Relaxed point defects in TbBiCu2O2S2 (P4mm)

Each is one defect in a periodic cell, named by the atoms that it adds and removes. Nearby atoms may have rearranged, and its site needn't be the most stable one. Unless it was free, the lattice is the bulk crystal's, which may come from another functional.

O in place of one Cu atom (Bi8Cu15O17S16Tb8, charge -2, atomic moments summing to 0.9 μB), loosely relaxed in r2SCAN:
64
Lattice="-7.661 -7.661 0 7.661 -7.661 0 0 -7.661 8.5032" pbc="T T T"
O -3.82 -9.548 0.004
O 5.758 -7.657 0.005
O 0.028 -5.746 0.046
O 0.027 -9.584 0.069
O -1.925 -7.657 0.083
O 1.962 -7.659 0.1
Tb 0.015 -15.318 1.207
Tb -3.831 -11.48 1.185
Tb 0.003 -11.504 1.223
Tb 3.832 -11.501 1.189
Tb 0 -3.824 1.209
Tb -3.844 -7.653 1.261
Tb 0.005 -7.659 1.256
Tb 3.875 -7.659 1.256
S -2.063 -13.191 2.53
S 5.612 -9.787 2.538
S 2.067 -13.3 2.637
S -5.622 -9.68 2.645
S -1.866 -9.555 2.69
S 1.931 -9.567 2.68
S -1.86 -5.769 2.684
S 1.926 -5.751 2.674
O -0.227 -15.29 3.316
Cu -3.747 -13.407 4.131
Cu 3.916 -9.584 4.131
Cu -3.772 -9.543 4.145
Cu 1.963 -7.657 4.135
Cu 0.226 -16.976 4.222
Cu -1.978 -15.324 4.227
Cu 0.178 -13.569 4.209
Cu 3.883 -13.449 4.154
Cu -5.63 -11.48 4.167
Cu -1.85 -11.543 4.168
Cu 2.026 -11.505 4.167
Cu 5.793 -11.465 4.154
Cu 0.066 -9.615 4.162
Cu -1.894 -7.657 4.162
Cu 0.07 -5.693 4.173
S 0.055 -19 5.433
S -3.784 -15.323 5.514
S 0.059 -11.608 5.459
S 0.045 -7.654 5.515
S 3.869 -15.327 5.576
S -3.774 -11.493 5.569
S 3.884 -11.494 5.571
S 0.094 -15.368 6.036
Bi -1.87 -17.2 7.302
Bi 1.908 -17.163 7.283
Bi 1.914 -13.478 7.27
Bi -5.726 -13.382 7.303
Bi -1.876 -13.437 7.292
Bi 5.72 -13.413 7.276
Bi -1.941 -9.565 7.275
Bi 1.936 -9.593 7.301
O 0.022 -21.052 8.496
O 1.915 -19.152 8.493
O -1.891 -19.131 8.473
O 3.862 -17.219 8.494
O -5.71 -15.317 8.502
O -3.811 -13.428 8.493
O 3.855 -13.42 8.485
O -1.891 -11.515 8.469
O 1.915 -11.493 8.486
O 0.023 -9.588 8.497

O in place of one Bi atom (Bi7Cu16O17S16Tb8, charge -1), loosely relaxed in r2SCAN:
64
Lattice="-7.661 -7.661 0 7.661 -7.661 0 0 -7.661 8.5032" pbc="T T T"
O -0.022 -9.571 0.021
O -1.917 -7.62 0.02
O 0.097 -5.836 0.021
O 3.961 -5.758 0.133
O 1.885 -3.669 0.144
O 1.819 -7.692 0.153
Tb 3.822 -11.506 1.149
Tb -0.023 -15.322 1.196
Tb -3.882 -11.524 1.165
Tb -0.03 -11.516 1.188
Tb -3.873 -7.657 1.184
Tb 3.845 -7.608 1.208
Tb 0.036 -3.793 1.225
Tb -0.102 -7.75 1.346
S 5.743 -9.602 2.625
S -1.851 -13.414 2.695
S 1.963 -13.375 2.651
S -1.926 -9.588 2.65
S 1.91 -9.587 2.666
S -5.748 -9.495 2.704
S -1.911 -5.753 2.659
S 1.912 -5.73 2.704
Cu -1.89 -15.359 4.145
Cu -3.782 -13.394 4.097
Cu 0.072 -13.416 4.143
Cu -5.739 -11.45 4.128
Cu -3.786 -9.554 4.145
Cu 0.043 -9.604 4.146
Cu 3.876 -9.584 4.113
Cu 0.015 -17.213 4.155
Cu 1.929 -15.274 4.225
Cu 3.841 -13.416 4.225
Cu -1.902 -11.484 4.181
Cu 1.941 -11.534 4.219
Cu 5.758 -11.5 4.169
Cu -1.929 -7.658 4.183
Cu 1.919 -7.675 4.152
Cu 0.019 -5.737 4.158
S 0.009 -19.128 5.532
S -3.819 -15.294 5.509
S -0.023 -15.316 5.537
S -3.843 -11.489 5.528
S 0.004 -11.5 5.523
S 3.855 -11.448 5.533
S -0.013 -7.681 5.507
S 3.835 -15.337 5.567
Bi -1.968 -13.456 7.177
Bi -1.929 -17.238 7.262
Bi 1.862 -17.192 7.255
Bi -5.818 -13.43 7.252
Bi 5.607 -13.415 7.287
Bi 1.893 -9.683 7.289
Bi -1.927 -9.583 7.262
O 1.37 -13.79 7.965
O -3.857 -13.416 8.437
O -0.03 -21.075 8.497
O -1.918 -19.12 8.475
O 1.886 -19.15 8.47
O -3.804 -17.205 8.476
O 3.812 -17.23 8.488
O 5.745 -15.357 8.484
O -5.777 -15.336 8.498
O -1.878 -11.576 8.49
O -0.048 -9.567 8.497

O in place of one Bi atom (Bi7Cu16O17S16Tb8, charge -3), loosely relaxed in r2SCAN:
64
Lattice="-7.661 -7.661 0 7.661 -7.661 0 0 -7.661 8.5032" pbc="T T T"
O -0.023 -9.587 0.018
O -1.937 -7.682 0.027
O 5.755 -7.681 0.043
O -0.031 -1.894 0.043
O 0.004 -13.4 0.059
O -1.909 -11.459 0.071
O -3.809 -9.559 0.063
O 1.902 -7.783 0.114
O -5.752 -7.654 0.059
O -0.14 -5.751 0.118
O 3.974 -5.736 0.201
O 1.912 -3.674 0.209
Tb -0.012 -15.322 1.248
Tb -3.878 -11.526 1.249
Tb 0.021 -11.47 1.221
Tb 3.833 -11.475 1.175
Tb -3.823 -7.627 1.221
Tb 0.032 -7.618 1.186
Tb 3.764 -7.645 1.185
Tb -0.001 -3.887 1.185
S 2.05 -13.293 2.645
S 5.688 -9.642 2.64
S -1.886 -9.551 2.671
S 1.93 -9.595 2.707
S -1.939 -5.744 2.724
S 1.937 -5.736 2.702
S -1.782 -13.46 2.796
S -5.793 -9.446 2.803
Cu 0.145 -12.987 3.946
Cu 2.334 -15.223 4.015
Cu -0.027 -17.322 4.136
Cu -2.005 -15.371 4.12
Cu -3.753 -13.397 4.136
Cu 0.036 -5.761 4.131
Cu -5.745 -11.466 4.152
Cu 5.758 -11.464 4.219
Cu -1.869 -11.408 4.197
Cu 3.894 -9.56 4.219
Cu -3.695 -9.55 4.181
Cu 0.043 -9.524 4.19
Cu 1.911 -7.666 4.161
Cu -1.87 -7.635 4.214
Cu 3.925 -13.316 4.274
Cu 2.01 -11.35 4.287
O 0.84 -14.441 5.202
S -3.835 -11.487 5.504
S 0.003 -19.215 5.557
S -0.264 -15.574 5.592
S -3.896 -15.303 5.561
S 3.937 -15.325 5.646
S 0.009 -11.388 5.617
S 0.023 -7.63 5.585
S 3.86 -11.451 5.65
Bi -1.946 -17.259 7.347
Bi 1.893 -17.117 7.285
Bi -5.77 -13.413 7.307
Bi -1.81 -13.418 7.289
Bi -1.906 -9.556 7.269
Bi 5.627 -13.41 7.354
Bi 1.896 -9.682 7.354
O 1.912 -19.12 8.495
O 3.847 -17.24 8.469
O -3.799 -13.401 8.488
O -1.93 -11.468 8.474

O in place of one Bi atom (Bi7Cu16O17S16Tb8, charge -5), loosely relaxed in r2SCAN:
64
Lattice="-7.661 -7.661 0 7.661 -7.661 0 0 -7.661 8.5032" pbc="T T T"
O -1.934 -11.479 0.038
O 5.73 -7.675 0.038
O -3.838 -9.551 0.073
O -0.022 -9.583 0.063
O 3.824 -9.601 0.069
O -1.954 -7.66 0.082
O -1.951 -3.834 0.08
O -0.021 -1.908 0.066
O 1.897 -7.797 0.243
O 3.939 -5.747 0.222
O 1.897 -3.698 0.243
O -0.154 -5.747 0.26
Tb 0.002 -15.283 1.154
Tb -3.86 -11.506 1.231
Tb 0.002 -11.53 1.15
Tb 3.757 -11.535 1.177
Tb -0.003 -7.656 1.243
Tb -3.904 -7.616 1.183
Tb 3.801 -7.649 1.23
Tb -0.003 -3.837 1.244
S 1.828 -13.405 2.127
S -1.89 -9.586 2.67
S 5.771 -9.563 2.673
S -1.773 -13.41 2.759
S 1.944 -9.763 2.801
S -5.719 -9.389 2.804
S -2.1 -5.746 2.792
S 1.914 -5.747 2.756
Cu 0.209 -13.384 4
Cu -3.729 -13.406 4.122
Cu -5.748 -11.424 4.127
Cu -3.74 -9.599 4.149
Cu 1.916 -7.736 4.127
Cu -0.042 -5.748 4.125
Cu 0.015 -17.209 4.187
Cu -1.85 -15.299 4.184
Cu 3.801 -13.399 4.154
Cu -1.859 -11.501 4.173
Cu 5.722 -11.469 4.195
Cu 0.014 -9.604 4.185
Cu 3.925 -9.55 4.154
Cu -1.937 -7.681 4.195
Cu 1.915 -15.348 4.406
Cu 1.934 -11.459 4.424
O 2.025 -13.414 4.924
S 0.002 -19.161 5.508
S -3.848 -15.292 5.512
S -3.848 -11.52 5.509
S 0.004 -7.656 5.511
S 3.986 -15.546 5.741
S -0.147 -15.444 5.731
S -0.146 -11.381 5.719
S 3.983 -11.272 5.742
Bi -1.941 -17.215 7.298
Bi 1.895 -17.069 7.334
Bi -5.77 -13.407 7.253
Bi -1.762 -13.408 7.347
Bi 5.532 -13.408 7.307
Bi 1.896 -9.744 7.342
Bi -1.947 -9.595 7.299
O -0.088 -21.069 8.358
O 1.891 -19.106 8.391
O -5.77 -15.366 8.394
O -3.808 -13.407 8.411

O in place of one Bi atom (Bi7Cu16O17S16Tb8, charge -4, atomic moments summing to 0.9 μB), loosely relaxed in r2SCAN:
64
Lattice="-7.661 -7.661 0 7.661 -7.661 0 0 -7.661 8.5032" pbc="T T T"
O -1.943 -11.468 0.019
O 3.833 -9.594 0.035
O 5.721 -7.683 0.005
O -0.034 -1.908 0.038
O -0.03 -9.573 0.05
O -3.846 -9.538 0.064
O -1.97 -7.649 0.077
O -1.959 -3.822 0.06
O 1.895 -7.803 0.225
O -0.166 -5.74 0.232
O 3.936 -5.743 0.192
O 1.895 -3.684 0.222
Tb -0.015 -11.519 1.149
Tb -0.014 -15.279 1.153
Tb -3.872 -11.513 1.218
Tb 3.751 -11.519 1.181
Tb -3.913 -7.611 1.195
Tb 0.001 -7.635 1.228
Tb 3.791 -7.631 1.212
Tb 0.001 -3.843 1.224
S 1.78 -13.369 2.265
S -1.895 -9.585 2.642
S 5.766 -9.572 2.643
S -1.801 -13.422 2.745
S 1.905 -5.744 2.735
S 1.948 -9.762 2.806
S -5.735 -9.379 2.803
S -2.109 -5.736 2.782
Cu -3.748 -13.406 4.106
Cu -1.889 -11.483 4.146
Cu -5.751 -11.428 4.119
Cu -3.737 -9.617 4.128
Cu 3.936 -9.529 4.125
Cu 1.916 -7.725 4.118
Cu -0.03 -5.75 4.118
Cu 0.001 -17.222 4.178
Cu -1.891 -15.321 4.155
Cu 0.262 -13.36 4.155
Cu 5.744 -11.47 4.187
Cu 0.023 -9.602 4.174
Cu -1.888 -7.704 4.162
Cu 3.886 -13.457 4.288
Cu 1.946 -15.375 4.53
Cu 2.004 -11.561 4.465
O 2.102 -13.474 5.081
S 0.004 -19.165 5.515
S -3.861 -15.286 5.52
S -3.853 -11.519 5.504
S 0.007 -7.662 5.508
S -0.096 -11.465 5.598
S 3.993 -15.534 5.678
S -0.174 -15.425 5.69
S 3.992 -11.242 5.718
Bi -5.78 -13.4 7.244
Bi -1.949 -17.197 7.299
Bi 1.88 -17.084 7.339
Bi -1.793 -13.407 7.35
Bi 5.549 -13.389 7.305
Bi 1.906 -9.712 7.347
Bi -1.946 -9.589 7.307
O -0.084 -21.062 8.375
O 1.883 -19.11 8.409
O -5.78 -15.341 8.427
O -3.839 -13.399 8.442

S in place of one Tb atom (Bi8Cu16O16S17Tb7, charge +1), loosely relaxed in r2SCAN:
64
Lattice="-7.661 -7.661 0 7.661 -7.661 0 0 -7.661 8.5032" pbc="T T T"
O 1.826 -11.613 0.029
O -3.727 -9.637 0.005
O -1.873 -7.66 0.029
O 1.846 -7.66 0.041
O -3.728 -5.682 0.006
O 1.827 -3.703 0.03
O -0.004 -9.625 0.128
O 5.73 -7.659 0.147
O -0.005 -5.693 0.125
S -0.467 -15.32 0.683
Tb -3.837 -11.512 1.229
Tb 3.823 -11.471 1.228
Tb -0.015 -11.61 1.285
Tb -3.795 -7.658 1.264
Tb -0.021 -7.657 1.315
Tb 3.729 -7.657 1.272
Tb -0.015 -3.711 1.286
S -1.956 -13.355 2.707
S 1.972 -13.355 2.7
S -5.687 -9.625 2.702
S -1.893 -9.603 2.679
S 1.956 -9.594 2.693
S 5.704 -9.624 2.707
S -1.893 -5.717 2.679
S 1.956 -5.724 2.692
Cu 1.898 -15.319 4.04
Cu 0.043 -17.233 4.109
Cu -1.865 -15.32 4.116
Cu -3.794 -13.399 4.127
Cu 0.042 -13.406 4.109
Cu 3.867 -13.391 4.091
Cu -3.793 -9.59 4.094
Cu 0.047 -9.582 4.128
Cu 3.867 -9.581 4.128
Cu 0.047 -5.741 4.128
Cu -5.737 -11.474 4.172
Cu -1.894 -11.514 4.167
Cu 1.922 -11.508 4.173
Cu 5.769 -11.467 4.165
Cu -1.937 -7.66 4.179
Cu 1.954 -7.657 4.204
S 0.019 -15.32 5.542
S 0.001 -7.661 5.476
S -0.007 -19.18 5.575
S -3.783 -15.321 5.55
S 3.801 -15.32 5.551
S -3.809 -11.458 5.622
S -0.007 -11.463 5.577
S 3.852 -11.522 5.62
Bi 5.518 -13.263 7.031
Bi -2.142 -9.716 7.032
Bi -5.571 -13.495 7.231
Bi 2.089 -9.483 7.23
Bi 1.816 -17.265 7.317
Bi -1.837 -17.23 7.312
Bi -1.84 -13.412 7.316
Bi 1.817 -13.375 7.32
O -5.457 -15.321 8.407
O -0.028 -21.648 8.489
O -1.838 -19.269 8.486
O 3.78 -17.228 8.476
O 3.781 -13.411 8.475
O -1.838 -11.369 8.487
O -0.027 -8.993 8.491

S in place of one Tb atom (Bi8Cu16O16S17Tb7, charge -1), loosely relaxed in r2SCAN:
64
Lattice="-7.661 -7.661 0 7.661 -7.661 0 0 -7.661 8.5032" pbc="T T T"
O 1.936 -11.473 0.021
O 0.013 -9.58 0.039
O 3.809 -9.606 0.017
O 1.916 -7.673 0.046
O -3.849 -5.789 0.033
O 3.771 -5.692 0.048
O -1.877 -3.81 0.036
O -1.978 -11.429 0.055
O -5.869 -7.673 0.073
O -1.925 -7.671 0.08
O 0.007 -5.746 0.074
O 0.025 -1.804 0.057
S 0.345 -15.676 0.783
Tb -3.87 -11.468 1.244
Tb -0.029 -11.544 1.219
Tb 3.831 -11.502 1.233
Tb 3.874 -7.646 1.229
Tb -3.873 -7.677 1.27
Tb 0.003 -7.672 1.267
Tb 0.001 -3.796 1.275
S -1.961 -13.357 2.694
S 1.948 -13.367 2.67
S -5.611 -9.721 2.748
S 1.924 -9.565 2.674
S 5.718 -9.582 2.674
S -1.895 -9.549 2.689
S -1.913 -5.715 2.703
S 1.898 -5.747 2.686
Cu 0.045 -17.209 4.068
Cu 1.908 -15.358 4.075
Cu -3.802 -13.408 4.149
Cu 0.025 -13.43 4.062
Cu 3.849 -13.405 4.089
Cu 1.941 -11.522 4.115
Cu 5.753 -11.451 4.136
Cu 0.06 -9.579 4.144
Cu 3.882 -9.58 4.114
Cu -1.914 -15.319 4.158
Cu -5.662 -11.523 4.233
Cu -1.898 -11.501 4.17
Cu -3.75 -9.621 4.168
Cu -1.912 -7.662 4.177
Cu 1.929 -7.665 4.167
Cu 0.053 -5.718 4.174
S -0.002 -19.092 5.507
S 0 -15.308 5.511
S 3.776 -15.313 5.493
S 0.026 -11.48 5.545
S -0.017 -7.644 5.54
S -3.855 -15.335 5.562
S -3.781 -11.513 5.637
S 3.787 -11.45 5.584
Bi 2.054 -9.74 7.062
Bi -5.828 -13.322 7.246
Bi -2.012 -9.516 7.244
Bi -1.886 -17.228 7.321
Bi 1.902 -17.233 7.303
Bi -1.931 -13.405 7.339
Bi 1.888 -13.448 7.315
Bi 5.727 -13.404 7.289
O -0.029 -20.834 8.304
O 5.494 -15.304 8.304
O -3.869 -17.195 8.473
O 1.861 -11.461 8.476

S in place of one Tb atom (Bi8Cu16O16S17Tb7, charge -3), loosely relaxed in r2SCAN:
64
Lattice="-7.661 -7.661 0 7.661 -7.661 0 0 -7.661 8.5032" pbc="T T T"
O 1.931 -11.514 0.015
O 1.95 -7.692 0.009
O 3.868 -5.744 0.058
Tb -0.018 -3.8 1.148
Tb 3.857 -11.554 1.194
Tb -0.019 -11.534 1.163
Tb -3.863 -11.441 1.156
Tb -3.893 -7.663 1.16
Tb -0.001 -7.673 1.169
Tb 3.94 -7.748 1.173
S -1.434 -14.636 2.544
S 2.027 -13.365 2.614
S 5.715 -9.892 2.613
S -5.702 -9.642 2.584
S 1.926 -9.578 2.615
S -1.884 -9.497 2.645
S -1.864 -5.83 2.625
S 1.904 -5.759 2.599
S -2.044 -12.676 2.832
Cu -0.004 -17.302 3.98
Cu 2.025 -15.475 4.003
Cu -3.781 -9.616 4.049
Cu 1.915 -7.68 4.03
Cu 3.868 -13.423 4.092
Cu -5.751 -11.462 4.069
Cu 2.076 -11.413 4.069
Cu 0.073 -9.589 4.083
Cu 3.987 -9.604 4.144
Cu 0.068 -5.751 4.097
Cu -3.997 -13.314 4.221
Cu 5.76 -11.636 4.182
Cu -1.895 -7.655 4.157
Cu 0.553 -13.489 4.375
Cu -1.823 -15.48 4.594
Cu -1.871 -11.215 4.594
S -3.872 -15.301 5.425
S 0.03 -19.157 5.489
S 0.188 -15.432 5.546
S 3.82 -15.34 5.473
S 0.148 -11.533 5.496
S 0.033 -7.679 5.497
S 3.857 -11.518 5.556
S -3.922 -11.423 5.582
Bi -1.919 -17.269 7.25
Bi -1.916 -13.422 7.242
Bi -1.867 -9.562 7.241
Bi 1.949 -17.281 7.266
Bi -5.842 -13.473 7.301
Bi 5.775 -13.453 7.255
Bi 1.989 -13.437 7.295
Bi 1.836 -9.514 7.264
O 5.583 -15.355 8.244
O -0.042 -20.97 8.39
O -5.677 -15.327 8.404
O -1.915 -11.565 8.449
O -0.015 -9.69 8.366
O -1.938 -19.124 8.465
O 0.008 -17.256 8.486
O 3.855 -17.314 8.498
O -3.81 -17.222 8.455
O -1.908 -15.33 8.46
O -3.798 -13.427 8.454
O 0.027 -13.432 8.453
O 1.924 -11.507 8.465

S in place of one Tb atom (Bi8Cu16O16S17Tb7, charge -5), relaxed in r2SCAN:
64
Lattice="-7.661 -7.661 0 7.661 -7.661 0 0 -7.661 8.5032" pbc="T T T"
O -0.005 -9.617 0.077
O -1.98 -7.66 0.096
O 1.945 -7.659 0.071
O -0.004 -5.699 0.081
Tb -3.851 -11.506 1.083
Tb 3.798 -11.479 1.082
Tb -0.008 -11.597 1.185
Tb -3.965 -7.663 1.209
Tb -0.012 -7.659 1.217
Tb 3.926 -7.663 1.187
Tb -0.007 -3.718 1.19
S -2.199 -13.125 2.495
S 2.178 -13.074 2.536
S -5.468 -9.909 2.533
S 5.442 -9.854 2.491
S 1.882 -9.516 2.637
S 1.886 -5.805 2.638
S -1.859 -9.543 2.65
S -1.862 -5.775 2.652
S 0 -15.333 2.989
Cu 0.033 -17.278 4.133
Cu -3.754 -13.43 4.141
Cu 0.01 -13.354 4.096
Cu 3.872 -13.378 4.1
Cu -1.9 -11.501 4.132
Cu 5.77 -11.463 4.125
Cu -3.785 -9.599 4.107
Cu 0.041 -9.603 4.097
Cu -1.94 -7.658 4.078
Cu 1.978 -7.662 4.107
Cu 0.041 -5.719 4.091
Cu 1.86 -15.308 4.243
Cu -5.687 -11.548 4.165
Cu 1.981 -11.425 4.168
Cu 3.913 -9.54 4.157
Cu -1.815 -15.318 4.364
S 3.739 -15.32 5.423
S 0.007 -19.084 5.452
S -3.77 -15.315 5.482
S 0.009 -11.564 5.45
S -0.008 -7.659 5.465
S -3.811 -11.493 5.554
S 3.854 -11.489 5.553
S -0.043 -15.316 6.176
Bi -1.891 -17.2 7.279
Bi 1.856 -17.189 7.253
Bi -5.798 -13.453 7.271
Bi 5.776 -13.451 7.257
Bi -1.891 -13.438 7.284
Bi 1.856 -13.45 7.257
Bi -1.885 -9.536 7.256
Bi 1.865 -9.533 7.267
O -0.009 -20.979 8.346
O 5.642 -15.324 8.339
O -0.008 -9.669 8.343
O -1.902 -19.141 8.437
O 1.877 -19.135 8.413
O -3.828 -17.213 8.449
O 3.806 -17.213 8.411
O -5.677 -15.324 8.368
O 3.811 -13.432 8.415
O -1.905 -11.499 8.445
O 1.882 -11.506 8.418
O -3.832 -13.432 8.453

S in place of one Tb atom (Bi8Cu16O16S17Tb7, charge -4, atomic moments summing to 0.8 μB), loosely relaxed in r2SCAN:
64
Lattice="-7.661 -7.661 0 7.661 -7.661 0 0 -7.661 8.5032" pbc="T T T"
O -1.918 -7.647 0.011
O 3.873 -5.746 0.009
O 1.914 -3.796 0.004
O 1.969 -7.648 0.061
O 0.016 -5.684 0.069
Tb -3.801 -11.457 1.135
Tb 3.762 -11.536 1.11
Tb -0.027 -11.539 1.154
Tb -3.901 -7.684 1.17
Tb 3.94 -7.689 1.21
Tb 0.005 -7.648 1.206
Tb -0.021 -3.716 1.208
S 5.371 -9.942 2.494
S 2.049 -13.229 2.632
S -2.093 -13.037 2.575
S -5.383 -9.795 2.584
S -1.827 -9.494 2.625
S 1.868 -9.546 2.615
S -1.874 -5.805 2.636
S 1.911 -5.783 2.649
S -0.227 -15.535 2.883
Cu -0.095 -13.448 4.002
Cu 0.055 -17.375 4.098
Cu 1.727 -15.213 4.109
Cu -3.76 -13.404 4.117
Cu 3.904 -13.342 4.077
Cu -5.673 -11.529 4.116
Cu 5.782 -11.511 4.139
Cu 2.016 -11.403 4.123
Cu 0.048 -9.596 4.126
Cu 1.951 -7.684 4.088
Cu 0.043 -5.75 4.081
Cu -1.901 -11.412 4.216
Cu -3.699 -9.596 4.161
Cu 3.904 -9.54 4.185
Cu -1.942 -7.651 4.154
Cu -1.926 -15.344 4.329
S 3.696 -15.299 5.398
S 0.049 -11.559 5.438
S 0.026 -19.115 5.457
S -3.812 -15.293 5.485
S -0.003 -7.66 5.488
S -3.826 -11.486 5.574
S 3.858 -11.49 5.557
S 0.11 -15.136 5.947
Bi -1.893 -17.216 7.24
Bi 1.909 -17.201 7.26
Bi -5.835 -13.488 7.301
Bi 5.776 -13.476 7.283
Bi -1.895 -13.396 7.29
Bi 1.912 -13.406 7.318
Bi -1.893 -9.554 7.272
Bi 1.842 -9.54 7.292
O -0.031 -20.987 8.392
O 1.87 -19.151 8.438
O -1.895 -19.101 8.412
O -3.78 -17.212 8.414
O 3.798 -17.249 8.443
O 5.624 -15.351 8.351
O -5.679 -15.349 8.407
O -0.027 -9.684 8.362
O 0.013 -17.223 8.501
O -3.844 -13.446 8.462
O -1.932 -11.511 8.47

S in place of one Tb atom (Bi8Cu16O16S17Tb7, charge +2, atomic moments summing to 0.9 μB), loosely relaxed in r2SCAN:
64
Lattice="-7.661 -7.661 0 7.661 -7.661 0 0 -7.661 8.5032" pbc="T T T"
O 1.833 -11.613 0.034
O -3.722 -9.634 0.009
O -1.874 -7.66 0.026
O -3.723 -5.686 0.009
O 1.834 -3.706 0.034
O -0.007 -9.627 0.128
O 1.853 -7.659 0.052
O -0.007 -5.692 0.126
O 5.731 -7.66 0.153
S -0.457 -15.321 0.673
Tb -3.832 -11.509 1.235
Tb 3.828 -11.472 1.233
Tb -0.016 -11.611 1.273
Tb -3.789 -7.659 1.27
Tb -0.021 -7.659 1.305
Tb 3.737 -7.66 1.283
Tb -0.016 -3.709 1.273
S 1.973 -13.37 2.711
S -1.956 -13.35 2.713
S -5.686 -9.609 2.71
S -1.892 -9.602 2.685
S 1.95 -9.61 2.704
S 5.704 -9.629 2.713
S -1.892 -5.717 2.685
S 1.95 -5.708 2.702
Cu 1.901 -15.321 4.023
Cu 0.034 -17.247 4.137
Cu -1.864 -15.32 4.093
Cu -3.798 -13.393 4.133
Cu 0.032 -13.393 4.14
Cu 3.869 -13.397 4.106
Cu -3.789 -9.583 4.107
Cu 3.863 -9.585 4.133
Cu 1.949 -7.657 4.14
Cu -5.719 -11.458 4.15
Cu -1.916 -11.504 4.166
Cu 1.941 -11.522 4.153
Cu 5.745 -11.476 4.164
Cu 0.033 -9.591 4.153
Cu -1.943 -7.657 4.166
Cu 0.033 -5.726 4.153
S 0.009 -7.659 5.438
S 0.006 -19.163 5.529
S -3.795 -15.32 5.543
S 0.025 -15.322 5.483
S 0.005 -11.477 5.53
S 3.808 -15.321 5.565
S -3.81 -11.452 5.631
S 3.852 -11.528 5.631
Bi 5.502 -13.271 7.045
Bi -2.16 -9.709 7.045
Bi -5.562 -13.498 7.241
Bi 2.098 -9.483 7.24
Bi 1.823 -17.268 7.34
Bi -1.843 -17.233 7.32
Bi -1.845 -13.409 7.321
Bi 1.824 -13.373 7.34
O -5.455 -15.321 8.417
O -0.03 -21.648 8.474
O -1.841 -19.267 8.484
O 3.782 -17.227 8.485
O 3.783 -13.414 8.485
O -1.842 -11.374 8.484
O -0.029 -8.993 8.474

S in place of one Cu atom (Bi8Cu15O16S17Tb8, charge +1), loosely relaxed in r2SCAN:
64
Lattice="-7.661 -7.661 0 7.661 -7.661 0 0 -7.661 8.5032" pbc="T T T"
O -3.845 -9.573 0.009
O -5.774 -7.662 0.02
O -1.957 -7.671 0.015
O 5.747 -7.67 0.017
O -3.866 -5.745 0.016
O -0.058 -5.736 0.082
O -1.934 -3.847 0.082
O 1.884 -3.787 0.069
O 0.001 -1.918 0.083
Tb -0.017 -15.298 1.244
Tb -3.856 -11.501 1.219
Tb -0.039 -11.468 1.164
Tb 3.753 -11.46 1.19
Tb -3.873 -7.669 1.226
Tb -0.01 -7.685 1.179
Tb 3.793 -7.66 1.165
Tb -0.002 -3.828 1.306
S 1.784 -13.207 2.51
S -1.964 -13.41 2.629
S -1.857 -9.627 2.62
S 1.91 -9.535 2.622
S 1.896 -5.779 2.642
S -5.695 -9.619 2.704
S 5.729 -9.589 2.662
S -1.98 -5.768 2.715
Cu 3.731 -13.12 3.909
Cu -3.722 -9.815 4.031
Cu 0.086 -17.185 4.087
Cu -1.991 -15.315 4.117
Cu 0.079 -13.457 4.072
Cu -3.868 -13.439 4.096
Cu 0.009 -9.615 4.091
Cu 3.82 -9.613 4.099
Cu -1.806 -7.63 4.073
Cu 0.073 -5.725 4.139
Cu -1.891 -11.613 4.165
Cu -5.74 -11.481 4.185
Cu 1.847 -11.399 4.157
Cu 5.777 -11.421 4.164
Cu 1.923 -7.676 4.19
S 2.569 -14.772 4.929
S -0.128 -15.309 5.405
S -0.02 -19.161 5.527
S -3.841 -15.365 5.488
S -0.032 -11.5 5.547
S 3.797 -11.471 5.539
S 0.016 -7.696 5.476
S 4.228 -15.725 5.557
S -3.831 -11.61 5.564
Bi 1.887 -17.253 7.228
Bi -1.967 -17.241 7.269
Bi -5.767 -13.398 7.263
Bi -1.948 -13.397 7.324
Bi 5.733 -13.405 7.275
Bi 1.839 -13.333 7.313
Bi 1.888 -9.589 7.328
Bi -1.87 -9.645 7.367
O 1.878 -19.123 8.423
O -0.011 -17.226 8.433
O 1.886 -15.323 8.44
O -0.028 -21.067 8.476
O -1.955 -19.158 8.469
O 3.807 -17.24 8.476
O 3.807 -13.412 8.463

S in place of one Bi atom (Bi7Cu16O16S17Tb8, charge +1), loosely relaxed in r2SCAN:
64
Lattice="-7.661 -7.661 0 7.661 -7.661 0 0 -7.661 8.5032" pbc="T T T"
O -0.039 -13.409 0.002
O 0.051 -9.541 0.023
O -5.77 -7.685 0.005
O -1.902 -7.592 0.025
O -1.921 -3.871 0.01
O 3.94 -5.749 0.114
O 1.886 -3.706 0.128
Tb -0.022 -15.315 1.195
Tb -3.869 -11.507 1.163
Tb -0.021 -11.502 1.207
Tb 3.795 -11.503 1.199
Tb -3.863 -7.658 1.207
Tb 3.859 -7.617 1.19
Tb 0.014 -3.778 1.196
Tb -0.109 -7.745 1.342
S 1.951 -9.493 2.629
S -1.865 -5.709 2.641
S 1.897 -5.748 2.635
S -1.865 -13.384 2.717
S 1.942 -13.37 2.673
S -5.715 -9.511 2.722
S -1.887 -9.55 2.656
S 5.818 -9.489 2.72
Cu -3.839 -13.406 4.041
Cu 0.054 -17.216 4.133
Cu -5.741 -11.525 4.074
Cu 5.749 -11.537 4.141
Cu 0.088 -9.599 4.118
Cu 3.844 -9.59 4.071
Cu 0.036 -5.732 4.142
Cu -1.843 -15.301 4.181
Cu 1.928 -15.343 4.213
Cu 0.018 -13.43 4.185
Cu 3.838 -13.41 4.21
Cu -1.905 -11.481 4.176
Cu -3.738 -9.58 4.153
Cu -1.898 -7.652 4.164
Cu 1.958 -7.657 4.166
Cu 1.935 -11.591 4.259
S 0.042 -19.072 5.52
S -3.757 -15.251 5.516
S 3.864 -15.318 5.532
S -3.858 -11.492 5.527
S -0.006 -11.457 5.516
S 3.877 -11.414 5.52
S 0.029 -7.634 5.501
S 0.095 -15.222 5.617
Bi 1.895 -17.413 7.191
Bi -2.113 -13.408 7.196
Bi -1.931 -17.233 7.298
Bi -5.851 -13.489 7.268
Bi 5.618 -13.404 7.293
Bi 1.906 -9.691 7.296
Bi -1.931 -9.578 7.271
S 1.417 -13.89 7.509
O 1.84 -15.153 8.348
O 0.161 -13.462 8.352
O 1.889 -19.187 8.486
O -1.899 -19.103 8.491
O -3.796 -17.198 8.491
O 3.776 -17.223 8.501
O 5.739 -15.352 8.488
O -3.886 -13.411 8.479
O -0.041 -9.563 8.491
